Relaxed point defects in Al2GeS (I-42d)

Each is one defect in a periodic cell, named by the atoms that it adds and removes. Nearby atoms may have rearranged, and its site needn't be the most stable one. Unless it was free, the lattice is the bulk crystal's, which may come from another functional.

One S vacancy (Al24Ge12S11, charge +2), relaxed in r2SCAN:
47
Lattice="2.7815 -8.3445 -5.6584 2.7815 8.3445 -5.6584 8.3445 -2.7815 5.6584" pbc="T T T"
Ge 5.458 -2.788 -8.562
Al 7.148 -1.588 -7.415
Al 3.902 1.615 -7.392
Al 4.2 -4.212 -7.061
S 5.585 -5.562 -5.656
Ge 2.807 -2.774 -5.702
Ge 8.343 2.706 -5.655
Ge 8.235 -2.709 -5.622
Ge 2.773 2.779 -5.63
Al 4.185 -6.991 -4.314
Al 12.494 -4.13 -4.325
Al 9.706 -1.319 -4.333
Al 4.184 4.201 -4.269
Al 6.936 -4.185 -4.215
Al 3.955 -1.653 -3.931
Al 7.176 1.632 -3.882
S 11.033 -2.766 -2.95
S 5.624 -8.345 -2.933
Ge 2.861 -5.585 -2.869
Ge 8.352 -5.556 -2.818
Ge 8.369 -0.078 -2.754
Ge 2.808 0.077 -2.798
Ge 8.341 5.54 -2.831
S 5.553 -2.865 -2.711
S 5.539 2.875 -2.749
Al 9.75 -9.738 -1.467
Al 6.976 -6.981 -1.425
Al 9.717 -4.149 -1.41
Al 1.407 -1.408 -1.441
Al 4.216 1.404 -1.364
Al 9.726 1.426 -1.385
Al 4.142 -4.229 -1.326
Al 6.952 -1.426 -1.348
Al 6.925 4.269 -1.347
S 8.37 -8.353 -0.034
S 2.794 -2.784 -0.009
S 8.349 -2.806 0.033
Ge 5.611 0.022 0.009
S 8.317 2.816 -0.01
Al 9.754 -6.963 1.395
Al 6.94 -4.215 1.43
Al 4.243 -1.402 1.371
Al 9.713 -1.407 1.411
Al 6.971 1.414 1.431
S 8.36 -5.59 2.818
S 8.361 0.009 2.817
Ge 8.352 -2.782 5.592

One S vacancy (Al24Ge12S11, charge -2), relaxed in r2SCAN:
47
Lattice="2.7815 -8.3445 -5.6584 2.7815 8.3445 -5.6584 8.3445 -2.7815 5.6584" pbc="T T T"
Ge 5.59 -2.849 -8.584
Al 6.524 -1.031 -7.172
Al 4.567 0.99 -7.17
Al 4.188 -4.079 -7.065
Ge 8.126 -2.529 -5.768
Ge 2.982 2.508 -5.75
Ge 2.781 -8.33 -5.65
S 5.593 -5.488 -5.643
Ge 3.006 -2.508 -5.588
Ge 8.121 2.525 -5.561
S 5.562 5.523 -5.643
Al 4.18 -6.879 -4.276
Al 12.502 -4.22 -4.281
Al 9.731 -1.355 -4.306
Al 4.177 4.033 -4.265
Al 6.991 -4.04 -4.212
Al 4.565 -0.949 -4.218
Al 6.61 0.938 -4.192
S 11.096 -2.811 -2.965
S 5.555 -8.294 -2.923
Ge 2.759 -5.516 -2.869
Ge 8.346 -5.511 -2.803
Ge 2.777 -0.041 -2.777
Ge 8.394 -0.036 -2.789
S 5.542 2.759 -2.761
S 11.113 2.776 -2.818
Ge 8.304 5.555 -2.814
S 5.586 -2.795 -2.718
Al 9.74 -9.734 -1.436
Al 6.895 -6.927 -1.428
Al 4.182 -4.239 -1.392
Al 9.794 -4.138 -1.408
Al 1.388 -1.411 -1.376
Al 7.004 -1.43 -1.366
Al 9.846 1.265 -1.391
Al 4.131 1.411 -1.38
Al 6.816 4.258 -1.397
S 8.412 -8.261 -0.049
Ge 5.562 -0.001 -0.008
S 8.319 2.772 -0.039
S 8.294 -2.87 0.076
Al 9.865 -6.792 1.382
Al 6.793 -4.31 1.435
Al 4.158 -1.383 1.409
Al 9.775 -1.434 1.439
Al 6.922 1.414 1.417
S 8.347 0.032 2.826

One S vacancy (Al24Ge12S11, charge -1, atomic moments summing to 0.4 μB), loosely relaxed in r2SCAN:
47
Lattice="2.7815 -8.3445 -5.6584 2.7815 8.3445 -5.6584 8.3445 -2.7815 5.6584" pbc="T T T"
Ge 5.558 -2.79 -8.577
Al 4.19 -4.083 -7.066
Al 6.619 -1.077 -7.117
Al 4.471 1.073 -7.11
Ge 8.167 -2.576 -5.742
Ge 2.923 2.578 -5.717
S 5.572 5.518 -5.654
S 5.597 -5.486 -5.649
Ge 2.968 -2.56 -5.584
Ge 8.158 2.546 -5.574
Al 4.202 -6.9 -4.298
Al 12.495 -4.188 -4.315
Al 9.734 -1.355 -4.296
Al 4.525 -1.023 -4.253
Al 4.17 4.089 -4.259
Al 6.992 -4.063 -4.201
Al 6.633 1.005 -4.234
S 5.554 -8.299 -2.905
Ge 2.793 -5.554 -2.865
S 11.107 -2.796 -2.939
Ge 8.356 -5.524 -2.802
Ge 8.35 -0.058 -2.793
Ge 2.794 -0.012 -2.78
S 5.528 2.767 -2.791
S 11.118 2.754 -2.819
Ge 8.315 5.558 -2.822
S 5.58 -2.795 -2.733
Al 9.749 -9.732 -1.444
Al 6.912 -6.935 -1.427
Al 4.191 -4.242 -1.392
Al 9.782 -4.146 -1.402
Al 1.412 -1.438 -1.403
Al 9.787 1.292 -1.406
Al 4.149 1.424 -1.372
Al 6.835 4.246 -1.421
Al 6.983 -1.445 -1.346
S 8.411 -8.281 -0.037
Ge 0.028 0.014 -0.031
Ge 5.56 0.004 0.002
S 8.311 2.788 -0.044
S 8.299 -2.865 0.08
Al 9.838 -6.849 1.397
Al 6.812 -4.304 1.441
Al 4.158 -1.385 1.412
Al 9.757 -1.428 1.439
Al 6.932 1.413 1.417
S 8.358 0.036 2.825

One Ge vacancy (Al24Ge11S12, charge -4), relaxed in r2SCAN:
47
Lattice="2.7815 -8.3445 -5.6584 2.7815 8.3445 -5.6584 8.3445 -2.7815 5.6584" pbc="T T T"
Ge 5.589 -2.62 -8.601
S 8.446 -0.069 -8.346
Al 4.158 -4.056 -7.243
Al 7.037 -1.421 -7.075
Al 4.141 1.406 -7.129
S 5.52 -5.449 -5.809
Ge 2.838 2.845 -5.687
Ge 8.352 -2.844 -5.609
S 11.099 -0.104 -5.583
S 5.536 -0.027 -5.649
Al 3.581 -7.185 -4.806
Al 13.208 -3.89 -4.776
Al 6.911 -4.252 -4.266
Al 6.937 1.392 -4.253
Al 4.223 4.27 -4.266
Al 4.058 -1.399 -4.218
Al 9.714 -1.424 -4.172
Ge 2.814 -5.673 -2.957
S 11.073 2.689 -2.957
Ge 8.333 -5.606 -2.81
S 5.514 -2.795 -2.839
Ge 2.675 -0.004 -2.759
Ge 8.276 -0.027 -2.816
S 5.558 2.79 -2.836
S 11.026 -2.73 -2.71
Al 4.107 -4.232 -1.451
Al 9.742 1.396 -1.488
Al 7.003 -7.074 -1.356
Al 9.683 -4.113 -1.408
Al 6.887 -1.372 -1.37
Al 4.106 1.427 -1.417
Al 7.016 4.165 -1.407
Al 10.046 -10.369 -0.911
Al 1.192 -0.748 -0.889
Ge 5.553 -5.591 -0.058
S 8.398 2.773 -0.089
Ge 11.063 -5.59 -0.033
S 8.3 -2.757 0.041
Ge 5.502 0.042 0.047
S 2.917 -2.767 0.08
Al 9.664 -7.028 1.407
Al 9.774 -1.286 1.428
Al 7.026 1.452 1.354
Al 6.91 -4.261 1.455
Al 4.256 -1.401 1.58
S 8.395 0.122 2.681
Ge 5.723 -2.783 2.95

One Ge vacancy (Al24Ge11S12, charge +2), loosely relaxed in r2SCAN:
47
Lattice="2.7815 -8.3445 -5.6584 2.7815 8.3445 -5.6584 8.3445 -2.7815 5.6584" pbc="T T T"
Ge 5.638 -2.753 -8.543
Ge 5.509 2.693 -8.519
Al 4.144 -4.087 -7.106
Al 6.939 -1.349 -7.067
Al 4.14 1.329 -7.058
S 5.508 -5.557 -5.706
Ge 8.309 -2.789 -5.694
Ge 2.778 2.757 -5.651
S 5.526 -0.015 -5.616
S 11.131 0.002 -5.639
Ge 8.356 2.757 -5.643
Al 4.114 -6.991 -4.362
Al 6.915 -4.159 -4.256
Al 12.567 -4.188 -4.302
Al 9.71 -1.413 -4.27
Al 4.21 4.13 -4.265
Al 4.1 -1.402 -4.169
Al 6.964 1.351 -4.243
S 5.519 -8.357 -2.931
Ge 8.335 -5.535 -2.863
S 11.168 -2.797 -2.934
S 5.542 -2.783 -2.829
Ge 8.365 -0.025 -2.835
S 5.58 2.768 -2.847
Ge 8.401 5.505 -2.792
Ge 2.72 0.05 -2.735
S 11.154 2.833 -2.71
Al 6.943 -6.94 -1.479
Al 4.208 -4.236 -1.474
Al 9.663 -9.653 -1.43
Al 9.721 -4.168 -1.438
Al 6.974 -1.401 -1.415
Al 4.194 1.427 -1.403
Al 9.748 1.361 -1.421
Al 6.931 4.156 -1.417
Al 1.401 -1.339 -1.259
Ge 11.102 -5.524 0.002
S 2.82 -2.791 0.029
S 8.36 -2.777 0.007
Ge 5.602 0.025 -0.023
S 8.398 2.817 -0.045
Al 9.75 -6.921 1.443
Al 7.005 -4.19 1.409
Al 4.262 -1.364 1.43
Al 9.721 -1.384 1.434
Al 6.955 1.428 1.41
S 8.346 0.011 2.882

One Ge vacancy (Al24Ge11S12, charge -2), loosely relaxed in r2SCAN:
47
Lattice="2.7815 -8.3445 -5.6584 2.7815 8.3445 -5.6584 8.3445 -2.7815 5.6584" pbc="T T T"
Ge 5.63 -2.787 -8.537
Al 4.182 -4.088 -7.104
Al 6.966 -1.389 -7.061
Al 4.183 1.342 -7.117
S 5.605 -5.437 -5.675
Ge 8.373 -2.798 -5.68
Ge 8.348 2.709 -5.694
Ge 2.803 2.754 -5.69
S 5.476 -0.056 -5.569
S 5.645 5.481 -5.58
Al 12.941 -4.287 -4.674
Al 4.248 -7.021 -4.364
Al 9.805 -1.457 -4.266
Al 6.979 1.311 -4.261
Al 4.255 4.138 -4.277
Al 6.953 -4.115 -4.227
Al 3.917 -1.393 -4.03
S 11.249 -2.834 -2.957
S 11.065 2.655 -2.955
Ge 2.816 -5.652 -2.903
Ge 8.356 -0.112 -2.858
S 5.634 -8.373 -2.791
Ge 8.342 -5.54 -2.843
S 5.493 -2.782 -2.799
S 5.587 2.712 -2.847
Ge 2.418 -0.014 -2.54
Al 9.943 -9.776 -1.46
Al 9.777 -4.14 -1.477
Al 9.772 1.327 -1.526
Al 6.987 4.161 -1.46
Al 7.009 -7.009 -1.416
Al 4.119 -4.243 -1.387
Al 6.933 -1.406 -1.397
Al 4.088 1.392 -1.424
Al 0.691 -0.15 -0.577
S 8.391 2.743 -0.104
S 8.413 -8.424 -0.034
Ge 11.089 -5.55 0.009
S 8.344 -2.789 -0.019
Ge 5.522 0.014 -0.018
Al 6.937 1.457 1.334
Al 9.704 -6.998 1.41
Al 6.951 -4.271 1.41
Al 4.21 -1.468 1.415
Al 9.743 -1.358 1.435
S 8.345 0.139 2.725
Ge 5.648 -2.797 2.836

One Ge vacancy (Al24Ge11S12, charge -3, atomic moments summing to 0.3 μB), loosely relaxed in r2SCAN:
47
Lattice="2.7815 -8.3445 -5.6584 2.7815 8.3445 -5.6584 8.3445 -2.7815 5.6584" pbc="T T T"
Ge 5.571 -2.539 -8.648
S 8.455 -0.073 -8.361
Al 4.139 -3.981 -7.27
Al 7.006 -1.39 -7.074
Al 4.151 1.373 -7.125
S 5.495 -5.428 -5.84
Ge 2.848 2.816 -5.678
Ge 8.35 2.757 -5.675
Ge 8.321 -2.846 -5.64
S 11.092 -0.118 -5.571
S 5.511 -0.026 -5.611
Al 13.074 -4.035 -4.966
Al 3.777 -7.098 -4.907
Al 6.892 -4.235 -4.266
Al 4.195 4.279 -4.264
Al 9.671 -1.451 -4.17
Al 4.018 -1.401 -4.193
Al 6.924 1.39 -4.249
Ge 2.839 -5.748 -2.982
S 11.089 2.646 -2.942
Ge 8.321 -5.583 -2.813
S 5.504 -2.793 -2.84
Ge 8.261 -0.032 -2.82
S 5.549 2.811 -2.846
S 11.009 -2.728 -2.719
Ge 2.616 -0.021 -2.713
Al 4.144 -4.274 -1.481
Al 9.752 1.346 -1.491
Al 6.996 -7.054 -1.368
Al 9.666 -4.103 -1.401
Al 6.878 -1.371 -1.371
Al 4.102 1.427 -1.43
Al 7.011 4.175 -1.411
Al 9.915 -10.197 -0.788
Al 1.352 -0.959 -0.756
S 8.423 2.772 -0.093
Ge 11.046 -5.576 -0.031
S 8.299 -2.739 0.034
Ge 5.522 0.074 0.032
S 2.936 -2.751 0.093
Al 9.704 -7.046 1.409
Al 9.763 -1.301 1.439
Al 7.02 1.467 1.375
Al 6.956 -4.252 1.467
Al 4.323 -1.374 1.589
S 8.401 0.134 2.703
Ge 5.777 -2.777 2.983

One Ge vacancy (Al24Ge11S12, charge -1, atomic moments summing to 0.4 μB), loosely relaxed in r2SCAN:
47
Lattice="2.7815 -8.3445 -5.6584 2.7815 8.3445 -5.6584 8.3445 -2.7815 5.6584" pbc="T T T"
Ge 5.631 -2.728 -8.592
Al 4.18 -4.051 -7.131
Al 6.955 -1.372 -7.065
Al 4.196 1.344 -7.119
S 5.602 -5.424 -5.702
Ge 8.356 -2.798 -5.698
Ge 2.801 2.746 -5.69
Ge 8.341 2.717 -5.689
S 5.476 -0.053 -5.575
S 5.629 5.531 -5.591
Al 12.76 -4.19 -4.624
Al 4.309 -7.01 -4.345
Al 9.783 -1.447 -4.29
Al 6.971 1.312 -4.264
Al 4.248 4.155 -4.301
Al 6.946 -4.11 -4.235
Al 3.927 -1.4 -4.038
S 11.248 -2.833 -2.998
Ge 2.833 -5.655 -2.909
Ge 8.344 -5.533 -2.852
Ge 8.353 -0.108 -2.864
S 5.567 2.721 -2.861
S 11.09 2.661 -2.929
S 5.655 -8.377 -2.784
S 5.502 -2.774 -2.804
Ge 2.439 -0.009 -2.547
Al 9.766 -4.144 -1.472
Al 9.776 1.318 -1.528
Al 6.954 4.134 -1.458
Al 9.849 -9.851 -1.428
Al 7.013 -6.99 -1.42
Al 4.129 -4.22 -1.4
Al 6.942 -1.406 -1.397
Al 4.1 1.402 -1.415
Al 0.825 -0.278 -0.533
S 8.378 2.74 -0.1
S 8.428 -8.431 -0.032
Ge 11.093 -5.543 0.001
S 8.347 -2.791 -0.011
Ge 5.541 0.018 -0.017
Al 9.725 -6.99 1.417
Al 6.985 -4.293 1.402
Al 4.229 -1.45 1.419
Al 9.739 -1.367 1.438
Al 6.945 1.432 1.37
Ge 5.636 -2.853 2.821
S 8.338 0.071 2.809

One Al vacancy (Al23Ge12S12, charge -3), loosely relaxed in r2SCAN:
47
Lattice="2.7815 -8.3445 -5.6584 2.7815 8.3445 -5.6584 8.3445 -2.7815 5.6584" pbc="T T T"
Ge 5.54 -2.728 -8.528
S 8.382 -0.076 -8.386
Al 4.232 1.49 -7.185
Al 4.205 -4.146 -7.091
Al 6.993 -1.406 -7.085
S 5.605 -5.479 -5.79
S 5.556 -0.008 -5.65
Ge 2.803 2.782 -5.688
Ge 8.332 -2.811 -5.632
S 11.112 -0.016 -5.628
Ge 3.015 -7.931 -5.298
Al 12.65 -4.048 -4.381
Al 6.92 -4.24 -4.292
Al 6.956 1.389 -4.271
Al 4.16 4.222 -4.265
Al 4.128 -1.393 -4.246
Al 9.726 -1.401 -4.242
Ge 2.977 -5.909 -3.16
S 5.53 -2.809 -2.867
S 5.553 2.789 -2.852
Ge 8.311 -5.596 -2.814
S 11.098 -2.783 -2.836
Ge 2.729 -0.041 -2.776
Ge 8.318 -0.013 -2.823
S 11.092 2.78 -2.839
Al 3.983 -4.308 -1.569
Al 6.916 -7.038 -1.41
Al 9.724 -4.185 -1.43
Al 6.895 -1.405 -1.424
Al 4.116 1.435 -1.405
Al 9.729 1.395 -1.429
Al 6.955 4.176 -1.412
Al 9.804 -9.843 -1.28
Al 1.247 -1.239 -1.194
Ge 5.506 -5.546 -0.073
Ge 11.094 -5.59 0.003
S 2.793 -2.758 0.033
S 8.327 -2.783 -0.009
Ge 5.52 0.004 0.001
S 8.354 2.782 -0.009
Al 6.915 -4.219 1.397
Al 9.766 -1.389 1.424
Al 6.946 1.382 1.417
Al 9.818 -7.024 1.543
Al 4.165 -1.369 1.516
S 8.347 -0.001 2.805
Ge 5.618 -2.794 2.864

One Al vacancy (Al23Ge12S12, charge -2, atomic moments summing to 0.4 μB), loosely relaxed in r2SCAN:
47
Lattice="2.7815 -8.3445 -5.6584 2.7815 8.3445 -5.6584 8.3445 -2.7815 5.6584" pbc="T T T"
Ge 5.611 2.408 -8.805
Ge 5.545 -2.735 -8.528
S 8.392 -0.102 -8.403
Al 4.215 -4.155 -7.092
Al 7.003 -1.42 -7.093
Al 4.18 1.369 -7.133
S 5.593 -5.494 -5.782
Ge 2.813 2.781 -5.688
Ge 8.337 -2.816 -5.639
S 5.55 -0.033 -5.644
S 11.072 -0.005 -5.643
Ge 2.904 -7.89 -5.281
Al 6.928 -4.251 -4.312
Al 12.582 -4.04 -4.284
Al 6.945 1.386 -4.262
Al 4.169 4.22 -4.272
Al 4.117 -1.413 -4.241
Al 9.697 -1.398 -4.239
S 5.536 -2.822 -2.875
S 5.569 2.813 -2.857
Ge 8.302 -5.61 -2.83
S 11.05 -2.805 -2.806
Ge 2.766 -0.002 -2.791
Ge 8.323 0.003 -2.816
S 11.142 2.813 -2.777
Al 4.105 -4.371 -1.617
Al 6.902 -7.042 -1.442
Al 9.686 -4.218 -1.414
Al 6.908 -1.403 -1.419
Al 9.748 1.403 -1.425
Al 4.144 1.465 -1.41
Al 6.977 4.191 -1.414
Al 9.774 -9.746 -1.318
Al 1.373 -1.157 -1.143
Ge 5.538 -5.572 -0.045
Ge 11.095 -5.602 -0.005
S 2.801 -2.782 -0.009
S 8.332 -2.786 -0.005
Ge 5.534 0.017 -0.013
S 8.38 2.807 -0.004
Al 6.948 -4.215 1.416
Al 9.762 -1.382 1.419
Al 6.957 1.394 1.404
Al 9.752 -7.019 1.466
Al 4.193 -1.372 1.49
S 8.354 0.018 2.799
Ge 5.641 -2.787 2.857

One interstitial S atom (Al24Ge12S13, charge -2), loosely relaxed in r2SCAN:
49
Lattice="2.7815 -8.3445 -5.6584 2.7815 8.3445 -5.6584 8.3445 -2.7815 5.6584" pbc="T T T"
Ge 5.494 -0.247 -11.142
Ge 5.559 2.75 -8.465
Ge 6.046 -2.826 -8.038
Al 4.086 -4.184 -7.288
Al 4.169 1.482 -6.922
Al 7.273 -1.237 -6.832
Ge 2.807 -2.843 -5.7
S 11.17 -0.069 -5.656
S 5.529 -5.623 -5.646
Ge 8.512 -2.895 -5.586
S 5.594 0.01 -5.609
Al 4.139 -7.004 -4.268
Al 6.885 -4.187 -4.285
Al 4.147 -1.436 -4.264
Al 4.116 4.274 -4.251
Al 9.906 -1.541 -4.206
Al 7.019 1.336 -4.246
Al 12.832 -4.312 -3.712
S 5.461 2.684 -3.039
S 5.642 -8.294 -2.852
Ge 8.338 -5.491 -2.898
S 5.542 -2.783 -2.855
Ge 2.754 -0.074 -2.856
Ge 8.411 -0.145 -2.935
S 11.265 -2.777 -2.637
Al 6.716 4.232 -1.803
Al 7.068 -6.954 -1.461
Al 6.986 -1.388 -1.451
Al 4.121 1.368 -1.47
Al 9.631 1.38 -1.533
Al 4.194 -4.197 -1.433
Al 9.759 -4.191 -1.415
Al 1.354 -1.427 -1.407
Al 9.677 -10.024 -1.276
S 8.119 2.882 -0.725
Ge 5.645 0.109 -0.092
Ge 5.607 -5.614 -0.045
S 2.831 -2.758 -0.038
S 8.351 -2.783 -0.016
Ge 10.997 0.099 0.055
Al 6.957 1.83 1.028
Al 4.242 -1.258 1.309
Al 9.767 -6.979 1.402
Al 6.928 -4.164 1.367
Al 9.679 -1.388 1.511
S 8.986 2.079 1.928
Ge 5.505 -2.724 2.691
S 8.327 -5.582 2.756
S 8.366 -0.46 3.171

One interstitial S atom (Al24Ge12S13, charge -1, atomic moments summing to 0.5 μB), loosely relaxed in r2SCAN:
49
Lattice="2.7815 -8.3445 -5.6584 2.7815 8.3445 -5.6584 8.3445 -2.7815 5.6584" pbc="T T T"
Ge 5.554 2.744 -8.473
Ge 6.111 -2.95 -7.972
Al 4.088 -4.233 -7.188
Al 4.1 1.518 -6.966
Al 7.135 -1.057 -6.925
Ge 8.307 -2.875 -5.772
Ge 2.798 -2.835 -5.679
S 11.159 -0.075 -5.683
S 5.53 -5.637 -5.644
S 5.522 0.049 -5.626
Ge 2.762 8.103 -5.496
Al 4.145 -6.99 -4.276
Al 6.877 -4.193 -4.283
Al 9.79 -1.528 -4.335
Al 7.012 1.327 -4.266
Al 4.164 4.222 -4.29
Al 4.135 -1.446 -4.235
Al 12.87 -4.18 -3.652
S 11.9 -6.172 -3.621
S 5.477 2.662 -3.037
S 5.645 -8.277 -2.881
Ge 8.37 -5.481 -2.912
Ge 8.382 -0.159 -2.946
S 5.546 -2.798 -2.846
Ge 2.765 -0.069 -2.82
S 11.203 -2.748 -2.695
Al 6.758 4.179 -1.795
Al 9.615 1.383 -1.556
Al 7.082 -6.939 -1.474
Al 4.198 -4.218 -1.437
Al 9.765 -4.183 -1.412
Al 1.376 -1.464 -1.403
Al 6.984 -1.41 -1.437
Al 4.158 1.346 -1.437
Al 9.688 -10.023 -1.279
S 8.148 2.88 -0.644
Ge 5.611 -5.627 -0.051
S 2.852 -2.781 -0.033
S 8.365 -2.793 -0.002
Ge 5.696 0.112 -0.049
Ge 10.96 0.11 0.051
Al 7.059 1.776 1.125
Al 4.274 -1.283 1.313
Al 9.754 -6.987 1.405
Al 6.938 -4.18 1.366
Al 9.689 -1.405 1.521
Ge 5.521 -2.753 2.708
S 8.331 -5.59 2.761
S 8.338 -0.416 3.142

One interstitial Ge atom (Al24Ge13S12, charge +2), loosely relaxed in r2SCAN:
49
Lattice="2.7815 -8.3445 -5.6584 2.7815 8.3445 -5.6584 8.3445 -2.7815 5.6584" pbc="T T T"
Ge 5.587 -2.767 -8.483
Al 7.972 -1.966 -7.823
Al 4.107 -4.237 -7.064
Al 4.159 1.508 -7.012
Ge 5.91 -2.216 -6.038
Ge 13.825 -2.727 -5.684
Ge 8.263 2.809 -5.664
S 5.551 -5.533 -5.638
Ge 8.461 -2.811 -5.538
S 5.414 0.155 -5.499
Al 4.07 -6.881 -4.275
Al 4.295 4.172 -4.253
Al 6.869 -4.12 -4.161
Al 12.506 -4.035 -4.177
Al 9.796 -1.258 -4.199
Al 6.95 1.404 -4.212
Al 4.062 -1.309 -4.13
S 5.635 -8.21 -2.998
Ge 2.738 -5.49 -2.824
Ge 8.33 -5.476 -2.809
S 11.111 -2.701 -2.769
Ge 8.365 0.054 -2.799
S 5.551 2.78 -2.777
Ge 8.151 5.61 -2.797
S 5.544 -2.704 -2.749
Ge 2.684 0.064 -2.744
Al 9.61 -9.688 -1.4
Al 6.943 -6.859 -1.393
Al 4.146 -4.122 -1.425
Al 9.691 -4.086 -1.384
Al 1.293 -1.357 -1.407
Al 7.001 -1.356 -1.402
Al 4.131 1.398 -1.377
Al 9.749 1.465 -1.401
Al 6.976 4.058 -1.345
S 8.326 -8.257 0.004
Ge 11.119 -5.486 -0.021
S 2.754 -2.716 -0.047
Ge 5.65 0.09 -0.043
S 8.314 -2.725 0.063
Ge 11.086 0.099 0.066
S 8.396 2.827 0.09
Al 4.198 -1.271 1.257
Al 9.717 -6.868 1.421
Al 6.826 -4.117 1.394
Al 9.704 -1.333 1.462
Al 6.925 1.468 1.458
S 8.275 -5.472 2.804
S 8.259 0.024 2.849

One interstitial Ge atom (Al24Ge13S12, charge +4), loosely relaxed in r2SCAN:
49
Lattice="2.7815 -8.3445 -5.6584 2.7815 8.3445 -5.6584 8.3445 -2.7815 5.6584" pbc="T T T"
Ge 5.555 -2.875 -8.495
Al 8.033 -2.052 -7.957
Al 4.127 -4.373 -7.086
Al 4.187 1.49 -6.986
Ge 5.961 -2.214 -6.123
Ge 2.878 -2.768 -5.729
Ge 13.807 -2.748 -5.683
Ge 8.211 2.798 -5.674
S 5.558 -5.614 -5.637
Ge 8.455 -2.754 -5.613
S 5.465 0.062 -5.479
Ge 2.764 2.861 -5.517
Al 4.07 -6.932 -4.268
Al 6.803 -4.174 -4.179
Al 12.511 -4.052 -4.165
Al 9.828 -1.232 -4.191
Al 7.001 1.337 -4.188
Al 4.411 4.112 -4.235
Al 4.105 -1.324 -4.091
S 5.631 -8.233 -3.017
S 11.044 2.82 -2.858
Ge 2.747 -5.526 -2.829
Ge 8.385 -5.463 -2.808
S 11.134 -2.686 -2.76
Ge 8.393 0.006 -2.756
S 5.556 2.673 -2.754
S 5.549 -2.738 -2.746
Ge 2.648 -0.012 -2.729
Ge 8.028 5.582 -2.693
Al 9.572 -9.707 -1.37
Al 6.909 -6.841 -1.42
Al 4.121 -4.118 -1.441
Al 9.76 -4.065 -1.367
Al 1.255 -1.42 -1.394
Al 7.041 -1.439 -1.385
Al 4.139 1.291 -1.368
Al 9.779 1.414 -1.373
Al 6.918 3.904 -1.292
S 2.751 -2.737 -0.051
S 8.324 -8.218 -0.021
Ge 5.709 0.04 -0.041
S 8.313 -2.79 0.111
S 8.413 2.78 0.117
Al 4.202 -1.281 1.235
Al 9.747 -6.884 1.431
Al 6.782 -4.17 1.446
Al 9.696 -1.38 1.484
Al 6.963 1.426 1.467
S 8.237 -0.048 2.857

One interstitial Ge atom (Al24Ge13S12, charge -2), loosely relaxed in r2SCAN:
49
Lattice="2.7815 -8.3445 -5.6584 2.7815 8.3445 -5.6584 8.3445 -2.7815 5.6584" pbc="T T T"
Ge 5.652 -2.8 -8.524
S 8.439 0.262 -8.11
Al 4.265 -4.165 -7.076
Al 7.059 -1.35 -7.088
Al 4.262 1.365 -7.064
S 5.568 5.25 -5.881
Ge 2.877 -2.762 -5.656
Ge 8.436 -2.78 -5.664
S 5.715 -5.453 -5.622
S 5.639 -0.012 -5.624
Ge 2.804 2.685 -5.633
Ge 8.473 2.916 -5.362
Ge 3.853 7.853 -4.916
Al 12.641 -4.206 -4.402
Al 4.228 4.089 -4.271
Al 7.089 -4.097 -4.166
Al 4.224 -1.375 -4.202
Al 9.795 -1.426 -4.208
Al 7.028 1.38 -4.182
Al 4.473 -6.758 -4.096
S 11.268 -2.799 -2.872
Ge 2.854 -5.577 -2.824
S 5.605 -2.804 -2.78
Ge 8.349 -0.096 -2.778
Ge 2.807 -0.011 -2.788
S 11.191 2.598 -2.847
S 5.607 2.759 -2.802
Ge 8.397 -5.554 -2.744
Al 9.43 -9.465 -1.653
Al 1.434 -1.535 -1.485
Al 4.313 -4.338 -1.37
Al 9.815 -4.14 -1.388
Al 9.75 1.289 -1.375
Al 4.222 1.381 -1.379
Al 7.103 4.211 -1.415
Al 6.94 -1.418 -1.293
Al 7.043 -6.789 -1.139
Ge 10.266 5.108 -1.009
S 8.273 2.601 0.026
S 8.414 -8.283 0.109
S 8.349 -2.816 0.093
Ge 5.426 -0.111 0.095
Al 3.467 -1.24 1.171
Al 9.863 -6.955 1.436
Al 9.741 -1.448 1.442
Al 6.853 1.314 1.423
Al 6.918 -3.985 1.878
Ge 5.153 -2.442 2.604
S 8.347 0.028 2.81

One interstitial Ge atom (Al24Ge13S12, charge -4), loosely relaxed in r2SCAN:
49
Lattice="2.7815 -8.3445 -5.6584 2.7815 8.3445 -5.6584 8.3445 -2.7815 5.6584" pbc="T T T"
Ge 5.573 -0.11 -11.131
Al 4.686 -1.094 -9.064
Ge 6.217 -3.282 -8.01
Al 4.079 -4.251 -7.31
Al 4.375 0.959 -7.271
Al 6.614 -1.024 -7.221
Ge 8.141 -2.589 -5.91
Ge 2.932 2.441 -5.903
S 5.595 -5.578 -5.695
S 5.555 5.547 -5.665
S 5.689 -0.001 -5.326
Al 7.012 -4.128 -4.378
Al 9.581 -1.338 -4.379
Al 4.027 3.998 -4.419
Al 4.204 -6.858 -4.322
Al 4.182 -1.436 -4.218
Al 7.103 1.357 -4.089
Ge 8.392 -5.542 -2.956
S 10.882 -2.696 -3.029
S 5.498 2.658 -3.014
S 5.569 -8.236 -2.888
Ge 2.761 -5.539 -2.85
S 5.585 -2.813 -2.815
Ge 2.781 -0.073 -2.787
S 11.116 2.788 -2.814
Ge 8.497 0.015 -2.707
Al 6.628 4.262 -1.716
Al 7.01 -6.901 -1.496
Al 9.739 -4.099 -1.538
Al 4.166 -4.199 -1.412
Al 1.356 -1.398 -1.357
Al 6.981 -1.35 -1.413
Al 4.215 1.365 -1.437
Al 9.679 -9.973 -1.274
Al 9.728 1.412 -1.075
S 7.973 2.944 -0.567
Ge 11.177 -5.522 -0.141
S 8.352 -8.319 -0.029
Ge 5.591 -5.596 -0.006
S 8.351 -2.805 0.006
Ge 5.688 0.119 0.035
Al 4.214 -1.28 1.346
Al 7.275 1.655 1.275
Al 9.777 -6.874 1.382
Al 6.938 -4.162 1.423
Al 9.796 -1.401 1.444
Ge 9.733 2.22 1.538
Ge 5.479 -2.747 2.761
S 8.286 -0.379 3.013
